Relaxed crystal structures

BaZnB2O5 (C2), relaxed in r2SCAN:
{"group": "C2", "cell": {"a": 6.281, "b": 9.171, "c": 4.164, "beta": 99}, "sites": [["Ba", "2a", 0, 0, 0], ["Zn", "2b", 0, 0.4027, 0.5], ["B", "4c", 0.1725, 0.6915, 0.3748], ["O", "2b", 0, 0.7593, 0.5], ["O", "4c", 0.1999, 0.2776, 0.7821], ["O", "4c", 0.2122, 0.5465, 0.4103]]}

Li2Zn2TeO6 (C2/m), relaxed in r2SCAN:
{"group": "C2/m", "cell": {"a": 5.379, "b": 8.879, "c": 5.214, "beta": 111.32}, "sites": [["Li", "4g", 0, 0.181, 0], ["Zn", "4h", 0, 0.3374, 0.5], ["Te", "2c", 0, 0, 0.5], ["O", "4i", 0.2275, 0, 0.2871], ["O", "8j", 0.2164, 0.1597, 0.7283]]}

HgZnO2 (C2/c), relaxed in r2SCAN:
{"group": "C2/c", "cell": {"a": 5.315, "b": 3.861, "c": 11.194, "beta": 100.81}, "sites": [["Hg", "4c", 0.25, 0.25, 0], ["Zn", "4e", 0, 0.2502, 0.25], ["O", "8f", 0.2032, 0.015, 0.6495]]}
